Relaxed structures from a DFT study of an O vacancy near the interface of amorphous Al2O3 on amorphous In3GaZn2O8

They can include metastable forms and reference structures, such as a clean host or a free molecule. Learned potentials proposed many of the starting structures, and made any amorphous part.

A periodic cell (Al52Ga10In30O157Zn20, charge +2), relaxed in r2SCAN:
269
Lattice="11 0 0 0 11 0 0 0 26.1985" pbc="T T T"
O 7.603 9.56 0.239
O 0.37 10.062 0.196
O 5.418 7.228 0.385
In 8.146 3.631 0.475
Zn 3.704 0.319 0.749
In 2.575 3.732 0.713
Ga 5.694 5.384 1.007
Zn 7.455 0.415 1.051
O 6.017 3.256 1.117
O 9.223 5.216 1.059
In 3.414 7.486 1.122
O 1.29 7.742 1.145
In 9.426 9.068 1.095
O 3.847 5.258 1.42
In 0.106 6.014 1.489
O 9.089 2.192 1.649
Zn 10.99 2.356 1.656
O 3.288 9.684 1.735
O 3.311 2.016 1.893
Zn 1.348 9.764 1.968
O 5.969 0.178 2.329
O 0.994 3.921 2.278
O 9.473 7.493 2.43
O 8.872 10.564 2.507
O 0.857 0.768 2.581
O 6.513 5.766 2.675
In 5.367 2.126 2.757
Zn 8.448 5.767 2.773
O 3.918 7.268 3.165
Zn 4.153 5.2 3.431
Ga 2.356 1.531 3.468
Zn 8.877 2.732 3.521
Ga 10.306 0.049 3.585
O 0.581 6.487 3.631
O 0.248 9.421 3.635
In 4.241 9.428 3.608
O 7.18 1.978 3.945
O 9.434 4.505 4.012
O 4.759 3.532 4.141
Ga 10.21 7.722 4.147
O 6.145 8.936 4.16
In 7.23 10.719 4.159
O 3.593 0.374 4.253
In 0.651 4.396 4.335
Zn 2.317 7.095 4.342
O 10.056 1.534 4.584
In 6.418 6.917 4.601
O 2.671 5.259 4.814
O 1.79 2.56 4.885
O 8.543 7.14 5.005
O 2.934 8.708 5.239
Zn 1.174 9.482 5.399
O 8.895 10.184 5.479
In 6.301 2.905 5.613
O 6.848 5.022 5.661
O 10.847 8.09 5.915
O 6.347 0.485 5.986
Zn 4.314 0.52 6.053
In 8.96 4.979 6.077
In 3.11 3.92 6.255
O 0.122 4.842 6.31
O 5.132 6.938 6.268
In 9.151 1.063 6.455
Zn 1.182 1.575 6.519
O 4.508 2.401 6.59
O 8.117 2.964 6.732
In 8.889 8.421 6.855
O 1.168 10.651 6.875
Zn 0.384 6.559 7.1
In 3.881 8.264 7.158
Zn 5.854 5.486 7.318
O 10.61 2.008 7.483
O 4.285 10.312 7.613
O 2.122 2.807 7.744
O 9.362 6.421 7.651
O 1.787 7.754 7.877
O 7.166 8.727 7.979
In 6.421 10.745 8.008
O 4.16 4.72 8.078
Ga 0.932 9.462 8.232
O 8.361 0.529 8.347
In 3.996 2.525 8.704
In 7.771 2.757 8.84
O 10.17 9.141 8.792
O 5.942 1.694 8.9
O 6.822 4.811 8.897
In 0.37 3 9.098
Zn 8.634 5.58 9.248
O 4.37 8.037 9.258
O 9.433 3.828 9.688
Zn 2.287 7.49 9.829
In 6.567 8.15 9.931
O 1.811 9.638 9.851
In 3.948 10.109 9.894
O 3.239 1.076 10.023
In 9.258 0.029 10.145
In 4.829 5.175 10.062
O 6.077 10.197 10.194
Ga 10.159 8.023 10.345
O 10.826 1.325 10.375
O 1.843 3.704 10.372
O 8.504 7.175 10.408
O 0.534 6.875 10.602
Zn 1.464 0.409 10.673
O 4.637 3.22 10.716
O 7.949 1.626 10.848
Zn 5.962 1.625 10.921
O 3.209 6.285 11.058
O 6.02 6.465 11.159
Ga 2.992 2.692 11.548
O 9.862 9.49 11.518
In 9.246 2.891 11.822
In 1.434 5.271 11.82
O 3.731 9.515 12.02
Zn 7.885 6.318 12.129
O 2.073 1.246 12.328
In 4.482 7.457 12.297
O 10.845 3.963 12.386
O 7.946 4.455 12.579
O 5.303 1.2 12.681
O 6.253 8.545 12.651
O 2.888 4.028 12.828
Zn 5.545 10.321 12.758
O 9.976 1.357 13.314
Ga 9.926 8.933 13.297
O 8.717 7.518 13.477
Ga 0.796 1.396 13.595
In 2.463 9.462 13.665
O 0.627 8.367 13.754
O 0.904 5.632 13.989
O 3.397 7.524 14.015
Al 10.943 4.194 14.107
Ga 5.859 2.021 14.199
O 5.663 3.865 14.247
Al 7.53 4.157 14.267
Zn 3.821 4.457 14.339
O 7.662 2.361 14.53
In 7.142 8.449 14.546
O 1.31 10.936 14.606
O 0.91 2.856 14.712
O 6.397 10.412 14.65
O 9.406 9.875 14.843
Al 0.756 7.046 14.937
O 9.438 4.45 14.996
In 9.096 1.008 15.233
O 7.276 5.649 15.329
O 3.058 9.365 15.773
O 5.186 1.49 15.912
O 4.027 5.717 15.893
Al 8.966 5.907 15.938
O 10.214 7.184 15.863
Al 3.622 7.596 15.852
O 5.604 7.617 15.911
O 1.915 6.843 16.225
Al 6.128 0.003 16.254
O 2.977 3.48 16.283
Al 5.753 5.76 16.335
Al 9.768 8.886 16.31
Al 1.783 10.498 16.29
Al 1.207 2.614 16.444
O 8.074 8.372 16.601
O 10.365 2.014 16.681
Al 2.387 5.165 16.723
O 7.754 0.337 16.895
O 1.998 1.121 16.937
Al 4.496 2.801 16.921
O 0.276 9.662 16.981
O 0.668 4.247 17.107
O 5.706 4.085 17.18
Al 9.729 3.487 17.419
Al 6.507 8.18 17.421
O 5.52 9.812 17.401
O 8.853 5.062 17.509
O 7.972 2.79 17.902
O 6.587 6.28 17.93
O 3.878 7.724 17.887
Al 7.218 4.381 18.086
Al 4.076 9.4 18.307
O 2.57 10.246 18.268
Al 7.831 1.15 18.455
O 4.166 2.011 18.466
O 2.586 5.29 18.492
Al 2.493 1.096 18.748
Al 0.85 9.572 18.72
O 1.446 2.551 18.96
Al 2.794 6.942 19.035
Al 1.122 4.348 19.061
O 10.146 3.439 19.197
O 1.366 7.946 19.216
O 6.822 8.398 19.158
O 10.176 9.049 19.318
O 9.289 0.847 19.411
O 0.033 5.705 19.432
O 6.383 0.526 19.477
O 0.768 0.209 19.599
Al 10.854 1.84 19.579
Al 7.191 6.702 19.633
Al 4.998 1.581 19.949
O 7.441 4.646 19.872
Al 9.434 4.983 19.943
Al 10.654 7.38 19.886
O 8.9 6.734 19.979
O 4.532 9.478 20.071
Al 6.342 9.725 20.173
Al 9.454 10.306 20.262
O 3.491 0.788 20.532
O 3.507 6.772 20.671
O 6.006 6.342 20.916
O 1.783 4.336 20.953
O 7.908 10.071 20.957
O 5.934 2.668 21.09
O 0.358 1.919 21.334
Al 6.173 4.598 21.326
Al 0.836 0.207 21.504
O 1.845 9.752 21.456
Al 3.571 10.162 21.469
O 9.85 4.651 21.637
O 0.07 7.404 21.623
Al 2.906 5.474 21.673
Al 4.907 7.483 21.732
O 10.273 10.474 21.793
O 6.071 8.855 21.914
Al 1.293 3.121 22.125
O 4.36 4.557 22.209
Al 1.566 8.157 22.389
Al 6.718 1.912 22.527
Al 0.085 5.778 22.512
O 3.528 8.501 22.567
Al 7.492 9.631 22.587
O 8.349 2.436 22.839
O 1.87 6.35 22.822
O 7.173 4.868 22.853
O 2.71 2.457 23.026
O 4.033 0.013 23.086
Al 8.887 4.298 23.079
O 6.802 0.202 23.201
O 1.032 0.393 23.397
O 0.596 4.097 23.388
Al 4.096 3.416 23.54
O 5.059 6.761 23.53
O 8.867 9.013 23.517
Al 10.375 10.06 23.481
O 5.611 2.531 23.736
O 9.706 5.957 23.708
Al 2.67 0.858 23.803
O 0.64 8.813 23.857
Al 6.469 5.884 24.156
Al 4.084 8.093 24.209
Al 5.37 10.926 24.271
Al 8.818 1.798 24.441
Al 9.164 7.452 24.408
O 9.887 0.416 24.627
O 9.406 3.523 24.761
O 7.457 7.214 24.808
O 5.37 9.23 24.763
Al 0.159 3.873 25.061
O 3.962 3.456 25.309
O 2.764 8.061 25.321
Al 0.617 0.589 25.394
O 2.417 0.537 25.482
O 6.453 4.767 25.525
O 7.491 1.843 25.616
Al 5.646 2.615 25.606
Al 0.961 8.406 25.623
O 5.12 0.867 25.719
O 10.204 7.775 25.779
Al 6.518 8.364 25.826
O 0.539 2.321 25.894
O 1.059 5.006 26.027

A periodic cell (Al52Ga10In30O157Zn20), relaxed in r2SCAN:
269
Lattice="11 0 0 0 11 0 0 0 26.1985" pbc="T T T"
O 7.541 9.475 0.242
O 0.337 10.062 0.211
In 8.228 3.527 0.43
In 2.566 3.742 0.649
O 5.543 7.168 0.632
Zn 6.94 0.239 0.805
Zn 3.607 0.334 0.776
O 9.229 5.186 1.023
Ga 5.734 5.281 1.053
In 3.464 7.454 1.105
In 9.394 9.102 1.083
O 5.983 3.187 1.153
O 1.311 7.729 1.159
O 3.859 5.217 1.421
In 0.097 6.022 1.433
Zn 0.053 2.419 1.631
O 9.186 2.239 1.718
O 3.276 9.67 1.74
O 3.297 2.032 1.912
Zn 1.34 9.71 1.961
O 1.044 3.978 2.273
O 5.857 0.109 2.425
O 9.452 7.493 2.418
O 0.868 0.789 2.564
O 8.86 10.516 2.575
Zn 8.465 5.732 2.733
In 5.339 2.116 2.797
O 6.531 5.633 2.76
O 3.932 7.26 3.168
Zn 4.133 5.187 3.426
Ga 10.332 0.089 3.512
Ga 2.345 1.538 3.474
Zn 8.876 2.725 3.546
O 0.575 6.509 3.624
O 0.253 9.438 3.639
In 4.286 9.45 3.574
O 7.167 1.964 3.944
O 9.447 4.503 4.024
Ga 10.2 7.735 4.13
O 4.719 3.522 4.203
O 6.159 8.919 4.206
In 7.27 10.697 4.151
O 3.557 0.369 4.274
In 0.655 4.432 4.324
Zn 2.317 7.12 4.304
O 10.051 1.498 4.611
In 6.424 6.886 4.585
O 2.665 5.286 4.83
O 1.777 2.577 4.887
O 8.548 7.127 5.02
O 2.954 8.717 5.23
Zn 1.187 9.49 5.385
In 6.318 2.876 5.633
O 8.848 10.158 5.577
O 6.857 4.994 5.689
O 10.854 8.097 5.909
Zn 4.311 0.501 6.05
O 6.343 0.485 5.983
In 8.967 4.987 6.074
In 3.147 3.894 6.206
O 0.121 4.844 6.315
O 5.158 6.928 6.277
In 9.17 1.038 6.48
Zn 1.183 1.591 6.522
O 4.518 2.376 6.615
O 8.138 2.947 6.748
In 8.885 8.408 6.86
O 1.187 10.659 6.87
Zn 0.396 6.567 7.077
In 3.892 8.256 7.136
Zn 5.869 5.479 7.327
O 10.621 1.99 7.517
O 4.297 10.301 7.614
O 2.127 2.837 7.738
O 9.371 6.424 7.664
O 1.794 7.759 7.876
O 7.167 8.731 7.998
In 6.434 10.753 8
O 4.176 4.718 8.081
Ga 0.938 9.47 8.222
O 8.364 0.543 8.382
In 4 2.543 8.706
O 10.182 9.15 8.792
O 5.952 1.709 8.908
In 7.787 2.767 8.853
O 6.836 4.817 8.92
In 0.386 3.021 9.104
Zn 8.644 5.594 9.262
O 4.374 8.034 9.252
O 9.449 3.846 9.709
Zn 2.29 7.5 9.824
O 1.813 9.651 9.848
In 6.568 8.17 9.936
In 3.952 10.112 9.872
O 3.254 1.079 10.004
In 4.83 5.198 10.058
In 9.274 0.066 10.172
O 6.075 10.218 10.191
Ga 10.165 8.045 10.342
O 10.854 1.344 10.385
O 1.84 3.737 10.395
O 8.51 7.197 10.415
O 0.537 6.898 10.619
Zn 1.493 0.435 10.671
O 4.637 3.243 10.72
Zn 5.963 1.615 10.913
O 7.96 1.661 10.871
O 3.21 6.303 11.062
O 6.022 6.488 11.161
O 9.858 9.51 11.518
Ga 3.005 2.745 11.568
In 9.24 2.939 11.856
In 1.433 5.304 11.852
O 3.73 9.533 12.005
Zn 7.881 6.374 12.145
O 2.101 1.291 12.325
In 4.49 7.476 12.3
O 10.842 4.006 12.434
O 7.962 4.521 12.602
O 5.304 1.231 12.678
O 6.251 8.577 12.661
O 2.902 4.076 12.85
Zn 5.514 10.348 12.787
O 10.008 1.389 13.293
Ga 9.916 8.961 13.298
O 8.698 7.56 13.495
Ga 0.828 1.438 13.601
In 2.451 9.471 13.64
O 0.619 8.377 13.725
O 0.91 5.66 14.028
O 3.397 7.536 14.003
Ga 5.883 2.055 14.191
O 5.674 3.901 14.232
Al 10.951 4.223 14.163
Al 7.52 4.211 14.283
Zn 3.838 4.485 14.373
O 7.694 2.409 14.46
In 7.127 8.508 14.574
O 1.3 10.946 14.573
O 0.922 2.876 14.738
O 6.338 10.453 14.665
O 9.393 9.916 14.818
Al 0.743 7.093 14.947
O 9.439 4.489 15.052
In 9.135 1.073 15.21
O 7.27 5.705 15.35
O 3.057 9.396 15.717
O 5.233 1.576 15.912
O 4.035 5.776 15.898
O 10.199 7.255 15.858
Al 3.631 7.646 15.85
O 5.609 7.688 15.935
Al 8.956 5.977 15.96
O 1.912 6.902 16.223
Al 6.131 0.069 16.281
O 2.994 3.534 16.277
Al 9.752 8.959 16.31
Al 1.807 10.529 16.266
Al 5.755 5.858 16.386
Al 1.215 2.647 16.5
O 8.067 8.456 16.623
O 10.377 2.063 16.689
Al 2.361 5.204 16.686
O 7.815 0.395 16.788
O 2.043 1.147 16.874
Al 4.525 2.871 16.944
O 0.27 9.727 16.937
O 0.631 4.328 17.026
O 5.72 4.185 17.207
Al 9.759 3.594 17.371
O 5.483 9.86 17.39
O 8.867 5.177 17.542
Al 6.518 8.285 17.485
O 8.025 2.895 17.801
O 3.842 7.77 17.863
O 6.592 6.418 17.969
Al 7.238 4.457 18.115
O 2.569 10.271 18.221
Al 7.897 1.245 18.335
Al 4.07 9.426 18.341
O 4.184 2.025 18.431
O 2.528 5.319 18.442
Al 2.529 1.151 18.706
Al 0.813 9.638 18.675
O 1.411 2.592 18.797
Al 2.688 6.981 18.941
Al 1.083 4.392 19.071
O 6.447 0.648 19.166
O 10.179 3.513 19.17
O 1.305 8.019 19.164
O 6.796 8.577 19.242
O 10.125 9.115 19.277
O 9.305 0.909 19.361
O 0.016 5.779 19.439
Al 10.864 1.875 19.529
O 0.758 0.226 19.56
Al 7.18 6.846 19.691
O 7.475 4.739 19.874
Al 9.41 5.058 19.94
Al 10.635 7.461 19.907
Al 5.06 1.646 19.98
O 8.891 6.829 20.031
O 4.504 9.412 20.137
Al 6.349 10.047 20.271
Al 9.452 10.383 20.263
O 3.312 0.937 20.407
O 3.407 6.811 20.542
O 1.806 4.337 20.896
O 5.91 6.428 20.879
O 7.938 10.251 21.067
O 0.409 1.928 21.274
Al 6.107 4.649 21.301
Al 4.796 7.804 21.293
O 5.538 0.443 21.38
Al 0.925 0.215 21.458
O 2.053 9.85 21.547
Al 3.759 10.537 21.468
O 9.819 4.66 21.622
Al 2.918 5.519 21.631
O 0.118 7.456 21.624
O 10.381 10.431 21.743
O 6.125 8.833 21.966
Al 1.344 3.12 22.086
O 4.336 4.581 22.195
Al 6.516 1.661 22.351
Al 1.671 8.176 22.388
Al 0.082 5.778 22.515
O 3.589 8.275 22.589
O 8.167 2.312 22.707
Al 7.52 9.599 22.651
O 7.158 4.883 22.829
O 1.856 6.319 22.797
O 2.729 2.432 23.013
Al 8.802 4.142 22.98
O 0.606 4.064 23.337
O 3.951 10.928 23.287
O 0.986 0.432 23.44
Al 10.417 10.019 23.438
O 6.967 0.095 23.55
Al 4.115 3.415 23.513
O 8.938 8.922 23.476
O 5.566 2.414 23.683
O 9.772 5.899 23.757
Al 2.622 0.872 23.88
O 0.708 8.819 23.862
O 4.947 6.416 24.104
Al 6.507 5.765 24.238
Al 4.092 7.891 24.215
Al 8.58 1.578 24.294
Al 9.198 7.393 24.415
Al 5.369 10.787 24.35
O 9.811 0.337 24.587
O 9.326 3.376 24.616
O 7.504 7.123 24.842
O 5.332 9.087 24.825
Al 0.06 3.853 24.975
O 3.985 3.387 25.299
Al 0.517 0.603 25.373
O 2.769 8.035 25.351
O 2.335 0.614 25.559
Al 5.665 2.586 25.592
O 6.567 4.612 25.584
Al 0.978 8.404 25.625
O 7.445 1.795 25.654
O 5.169 0.762 25.826
O 10.221 7.769 25.797
Al 6.506 8.216 25.834
O 0.445 2.331 25.867
O 1.005 4.958 25.975

A periodic cell (Al52Ga10In30O157Zn20, charge +2), relaxed in r2SCAN:
269
Lattice="11 0 0 0 11 0 0 0 26.1985" pbc="T T T"
O 7.548 9.521 0.228
O 0.386 10.079 0.199
O 5.395 7.192 0.357
In 8.18 3.606 0.528
In 2.571 3.749 0.71
Zn 3.682 0.34 0.763
Zn 7.014 0.317 0.792
O 9.181 5.274 1.028
Ga 5.694 5.367 1.012
O 6.031 3.257 1.135
In 3.401 7.481 1.118
O 1.279 7.742 1.14
In 9.388 9.12 1.117
O 3.85 5.253 1.425
In 0.084 6.026 1.494
O 9.188 2.26 1.695
Zn 0.058 2.382 1.661
O 3.285 9.683 1.722
O 3.312 2.03 1.894
Zn 1.349 9.752 1.974
O 5.872 0.163 2.347
O 1.021 3.968 2.282
O 9.472 7.518 2.434
O 0.879 0.779 2.581
O 8.872 10.559 2.558
O 6.51 5.774 2.672
In 5.36 2.143 2.779
Zn 8.449 5.787 2.779
O 3.917 7.281 3.155
Zn 4.153 5.22 3.439
Ga 2.365 1.541 3.479
Zn 8.893 2.732 3.549
Ga 10.328 0.07 3.57
O 0.582 6.508 3.633
O 0.269 9.436 3.644
In 4.26 9.45 3.59
O 7.179 1.975 3.93
O 9.44 4.522 4.011
O 6.163 8.941 4.137
In 7.261 10.722 4.138
O 4.757 3.55 4.158
Ga 10.212 7.746 4.152
O 3.59 0.382 4.26
In 0.659 4.423 4.341
Zn 2.32 7.118 4.339
O 10.07 1.526 4.607
In 6.429 6.928 4.606
O 2.675 5.283 4.825
O 1.792 2.58 4.884
O 8.549 7.143 5.01
O 2.955 8.723 5.237
Zn 1.191 9.492 5.405
O 8.882 10.174 5.522
In 6.314 2.895 5.62
O 6.854 5.02 5.66
O 10.856 8.102 5.92
O 6.35 0.486 5.973
Zn 4.319 0.519 6.056
In 8.964 4.99 6.078
In 3.124 3.927 6.249
O 0.123 4.849 6.317
O 5.148 6.948 6.273
In 9.162 1.051 6.47
Zn 1.184 1.588 6.519
O 4.513 2.402 6.591
O 8.13 2.962 6.731
In 8.892 8.428 6.868
O 1.182 10.662 6.88
Zn 0.389 6.569 7.1
In 3.888 8.269 7.159
Zn 5.862 5.488 7.316
O 10.617 2.001 7.499
O 4.292 10.317 7.618
O 2.127 2.821 7.74
O 9.366 6.429 7.655
O 1.793 7.762 7.878
O 7.166 8.732 7.996
In 6.425 10.749 8.004
O 4.169 4.726 8.077
Ga 0.936 9.47 8.233
O 8.361 0.534 8.36
In 3.998 2.532 8.702
In 7.776 2.76 8.841
O 10.175 9.148 8.798
O 5.944 1.7 8.895
O 6.829 4.813 8.898
In 0.375 3.008 9.101
Zn 8.637 5.586 9.25
O 4.37 8.044 9.264
O 9.437 3.835 9.69
Zn 2.293 7.495 9.829
In 6.568 8.161 9.946
O 1.812 9.646 9.854
In 3.947 10.117 9.895
O 3.237 1.085 10.024
In 4.835 5.178 10.061
In 9.259 0.036 10.156
O 6.074 10.211 10.204
Ga 10.164 8.028 10.347
O 10.825 1.336 10.389
O 1.847 3.709 10.375
O 8.508 7.18 10.414
O 0.54 6.882 10.605
Zn 1.462 0.415 10.674
O 4.641 3.224 10.716
Zn 5.963 1.625 10.917
O 7.949 1.633 10.854
O 3.213 6.286 11.06
O 6.023 6.468 11.163
Ga 2.996 2.693 11.547
O 9.864 9.494 11.523
In 9.251 2.896 11.819
In 1.438 5.274 11.821
O 3.73 9.518 12.022
Zn 7.889 6.318 12.13
O 2.076 1.248 12.331
In 4.482 7.461 12.297
O 10.845 3.973 12.389
O 7.95 4.458 12.585
O 6.255 8.55 12.646
O 5.301 1.205 12.68
O 2.887 4.027 12.829
Zn 5.545 10.327 12.751
O 9.976 1.361 13.317
Ga 9.925 8.934 13.299
O 8.717 7.519 13.482
Ga 0.796 1.399 13.595
In 2.463 9.467 13.667
O 0.627 8.37 13.76
O 0.907 5.633 13.996
O 3.398 7.529 14.017
Al 10.943 4.198 14.11
Ga 5.857 2.024 14.199
O 5.662 3.869 14.25
Al 7.529 4.157 14.27
Zn 3.821 4.461 14.336
O 7.659 2.363 14.535
In 7.139 8.451 14.544
O 6.392 10.412 14.649
O 1.308 10.939 14.608
O 0.908 2.858 14.712
O 9.404 9.878 14.845
Al 0.755 7.049 14.941
O 9.441 4.45 15.007
In 9.095 1.01 15.233
O 7.276 5.648 15.332
O 3.054 9.367 15.781
O 5.183 1.491 15.913
O 4.024 5.717 15.892
Al 8.965 5.91 15.941
O 10.213 7.187 15.867
Al 3.62 7.598 15.853
O 5.601 7.617 15.91
O 1.913 6.846 16.229
Al 6.125 0.004 16.251
O 2.972 3.481 16.286
Al 5.75 5.759 16.333
Al 9.764 8.888 16.31
Al 1.777 10.5 16.291
Al 1.205 2.614 16.443
O 8.071 8.372 16.601
O 10.365 2.013 16.684
Al 2.385 5.166 16.722
O 7.751 0.336 16.894
O 1.995 1.123 16.941
Al 4.493 2.802 16.92
O 0.271 9.665 16.985
O 0.665 4.246 17.11
O 5.702 4.086 17.181
Al 9.73 3.491 17.415
Al 6.503 8.18 17.42
O 5.517 9.813 17.401
O 8.852 5.066 17.514
O 7.971 2.791 17.898
O 6.583 6.28 17.93
O 3.874 7.724 17.887
Al 7.216 4.382 18.083
Al 4.069 9.402 18.299
O 2.562 10.249 18.276
Al 7.827 1.152 18.451
O 4.163 2.014 18.467
O 2.582 5.291 18.491
Al 2.491 1.099 18.75
Al 0.844 9.574 18.723
O 1.442 2.55 18.969
Al 2.789 6.943 19.034
Al 1.118 4.348 19.06
O 10.142 3.441 19.196
O 1.362 7.948 19.223
O 6.818 8.397 19.157
O 10.17 9.049 19.322
O 9.28 0.849 19.414
O 0.028 5.706 19.434
O 6.379 0.527 19.474
O 0.754 0.207 19.607
Al 10.846 1.84 19.578
Al 7.186 6.702 19.632
Al 4.996 1.581 19.947
O 7.437 4.642 19.87
Al 9.429 4.982 19.943
Al 10.647 7.38 19.887
O 8.894 6.733 19.981
O 4.525 9.478 20.066
Al 6.335 9.726 20.166
Al 9.447 10.307 20.264
O 3.489 0.789 20.531
O 3.507 6.769 20.668
O 1.779 4.34 20.949
O 6.005 6.34 20.917
O 7.899 10.071 20.955
O 5.933 2.664 21.092
O 0.34 1.92 21.337
Al 6.174 4.593 21.317
Al 0.817 0.208 21.51
O 1.834 9.76 21.464
Al 3.562 10.162 21.46
O 9.844 4.654 21.64
O 0.06 7.407 21.626
Al 2.902 5.475 21.673
Al 4.901 7.482 21.726
O 10.256 10.472 21.803
O 6.061 8.856 21.911
Al 1.279 3.127 22.115
O 4.356 4.552 22.211
Al 1.554 8.162 22.39
Al 6.719 1.907 22.528
Al 0.08 5.782 22.514
O 3.518 8.505 22.559
Al 7.483 9.626 22.582
O 8.346 2.433 22.849
O 7.167 4.852 22.848
O 1.867 6.355 22.818
O 2.698 2.456 23.007
O 4.026 0.018 23.082
Al 8.886 4.298 23.086
O 6.797 0.196 23.205
O 1.02 0.396 23.405
O 0.596 4.104 23.384
Al 4.084 3.402 23.53
O 5.045 6.758 23.524
O 8.845 9.006 23.526
Al 10.354 10.054 23.492
O 5.59 2.499 23.734
O 9.708 5.958 23.717
Al 2.658 0.862 23.783
O 0.625 8.813 23.86
Al 6.441 5.854 24.145
Al 4.061 8.088 24.201
Al 5.357 10.927 24.261
Al 9.15 7.447 24.421
Al 8.828 1.804 24.451
O 9.883 0.414 24.638
O 9.411 3.523 24.768
O 7.441 7.173 24.797
O 5.35 9.226 24.755
Al 0.162 3.88 25.058
O 3.948 3.432 25.303
O 2.748 8.062 25.317
Al 0.629 0.594 25.392
O 2.446 0.547 25.466
O 6.399 4.709 25.496
O 7.495 1.863 25.619
Al 5.666 2.682 25.595
Al 0.942 8.418 25.631
O 5.203 0.845 25.765
O 10.17 7.823 25.792
Al 6.49 8.316 25.793
O 0.568 2.329 25.881
O 1.047 5.02 26.026
